Relaxed structures from a DFT study of an O vacancy in amorphous InGaZnO4 of low density (5.24 g/cm³)

They can include metastable forms and reference structures, such as a clean host or a free molecule. Learned potentials proposed many of the starting structures, and made any amorphous part.

A periodic cell (Ga24In24O95Zn24), relaxed in HSE06:
167
Lattice="13.4899 0 0 0 13.4899 0 0 0 13.4899" pbc="T T T"
O 11.642 8.303 0.036
In 4.929 2.835 0.086
Ga 0.114 4.135 0.057
O 10.112 11.232 0.312
O 5.616 0.774 0.497
Zn 8.242 12.185 0.526
O 9.401 2.701 0.629
O 7.205 10.557 0.639
O 3.023 2.183 0.81
Ga 7.6 7.396 0.839
In 7.589 1.722 0.896
O 7.924 5.595 0.934
O 0.568 9.112 1.308
In 3.835 0.224 1.524
O 2.604 6.574 1.494
O 8.803 0.179 1.556
O 10.832 4.823 1.642
Zn 0.734 6.111 1.629
O 6.252 3.132 1.737
Ga 12.41 8.429 1.731
Zn 10.771 0.43 1.836
O 0.681 4.076 1.784
O 3.251 10.433 1.801
Zn 2.384 8.657 1.913
Ga 10.103 3.247 2.248
Ga 10.428 10.975 2.158
Ga 7.315 10.084 2.36
O 7.499 8.187 2.483
O 12.795 6.881 2.647
O 11.388 2.063 2.721
In 1.85 2.697 2.732
In 7.156 4.707 2.739
O 11.217 9.408 2.686
O 5.608 6.202 2.778
O 11.357 12.345 2.879
O 2.481 0.739 3
Ga 11.38 5.79 3.132
O 8.89 10.546 3.078
In 3.612 5.825 3.212
O 5.741 9.907 3.248
O 8.667 3.3 3.321
Ga 4.163 10.878 3.327
O 4.557 12.695 3.284
O 3.675 7.983 3.42
Ga 5.65 7.991 3.376
O 3.338 3.818 3.611
Zn 9.551 8.643 3.61
O 10.125 6.849 3.947
Ga 12.245 2.716 4.236
O 0.529 2.215 4.283
Ga 3.58 0.356 4.424
O 11.996 4.55 4.391
Zn 11.968 11.754 4.55
O 7.587 5.332 4.691
O 3.318 10.435 4.867
Zn 8.76 3.731 5.159
O 4.388 1.737 5.293
O 3.949 5.623 5.339
O 5.717 7.96 5.257
Zn 3.501 8.564 5.29
Ga 3.948 3.548 5.442
O 8.684 8.891 5.498
O 0.101 12.221 5.528
O 11.782 1.503 5.559
Zn 9.132 6.578 5.663
In 0.322 0.757 5.768
In 5.966 5.838 5.87
Zn 2.103 11.494 5.898
O 11.437 10.55 5.952
O 2.759 13.303 5.979
O 10.012 4.876 6.226
O 5.597 3.868 6.399
In 11.962 5.682 6.45
Ga 7.075 8.591 6.364
O 2.508 7.703 6.647
Ga 10.192 9.36 6.559
O 8.743 2.586 6.722
O 2.526 3.761 6.662
Zn 2.544 5.736 6.775
Zn 10.401 1.429 6.86
O 10.688 7.625 6.929
O 7.457 6.826 7.013
Zn 4.249 0.75 7.05
Zn 13.07 10.94 7.088
O 1.447 10.451 7.339
O 6.129 0.705 7.599
O 0.588 1.542 7.596
In 6.794 2.711 7.611
O 6.422 9.538 7.742
Ga 9.702 4.073 7.883
Ga 1.765 8.784 7.929
Ga 1.995 2.651 8.03
O 9.586 10.099 8.149
O 10.274 0.065 8.169
Zn 10.549 11.759 8.39
O 10.979 2.775 8.458
Zn 13.428 6.371 8.527
O 3.437 1.647 8.581
O 7.976 4.289 8.624
O 2.045 5.824 8.728
O 0.163 8.283 8.658
O 10.571 5.498 8.773
O 5.14 6.703 8.77
O 12.32 11.148 8.836
Zn 10.348 7.428 8.859
Zn 12.9 2.228 8.998
Zn 5.076 8.831 8.976
In 7.161 6.213 9.059
Ga 6.839 0.077 9.157
In 7.897 9.741 9.319
O 3.091 8.578 9.374
O 5.838 3.061 9.547
O 1.076 3.225 9.506
Ga 3.483 6.68 9.475
O 7.636 11.963 9.481
O 8.564 7.643 9.632
O 8.094 1.345 9.734
In 10.204 1.24 9.915
Ga 4.555 1.867 10.016
In 12.654 9.601 10.056
O 5.365 0.209 10.324
Zn 11.141 4.595 10.311
O 12.966 5.628 10.351
O 6.282 8.978 10.431
O 12.191 1.321 10.569
In 7.7 3.243 10.613
In 1.4 4.885 10.643
O 11.087 8.297 10.639
O 9.829 3.217 11.071
O 7.514 5.468 11.071
Ga 8.476 12.154 11.097
O 10.153 12.858 11.137
O 2.91 6.362 11.222
Zn 2.189 8.431 11.232
Zn 8.971 6.847 11.397
O 8.631 10.317 11.376
O 0.314 8.539 11.477
O 3.881 2.153 11.709
O 10.548 5.802 11.925
In 12.349 6.998 11.956
O 12.061 10.716 12.003
Ga 12.573 1.427 12.324
O 1.583 10.94 12.3
O 5.181 10.935 12.253
In 5.434 12.986 12.261
O 1.513 3.792 12.39
In 10.252 9.414 12.436
In 6.677 9.451 12.365
Zn 1.523 12.74 12.438
O 7.525 12.994 12.388
O 0.913 0.978 12.451
Ga 11.185 12.24 12.536
Ga 2.286 2.174 12.572
O 6.877 3.036 12.566
O 12.224 3.123 12.949
In 6.626 5.164 12.868
O 8.576 8.111 12.92
O 3.141 8.601 12.903
In 10.317 4.105 13.022
Zn 0.159 9.811 13.02
O 4.655 4.875 13.23
In 3.84 6.727 13.225
In 3.434 10.629 13.25
O 3.395 12.836 13.208
O 0.001 5.925 13.293
O 5.98 7.491 13.325
O 11.811 0.179 13.457
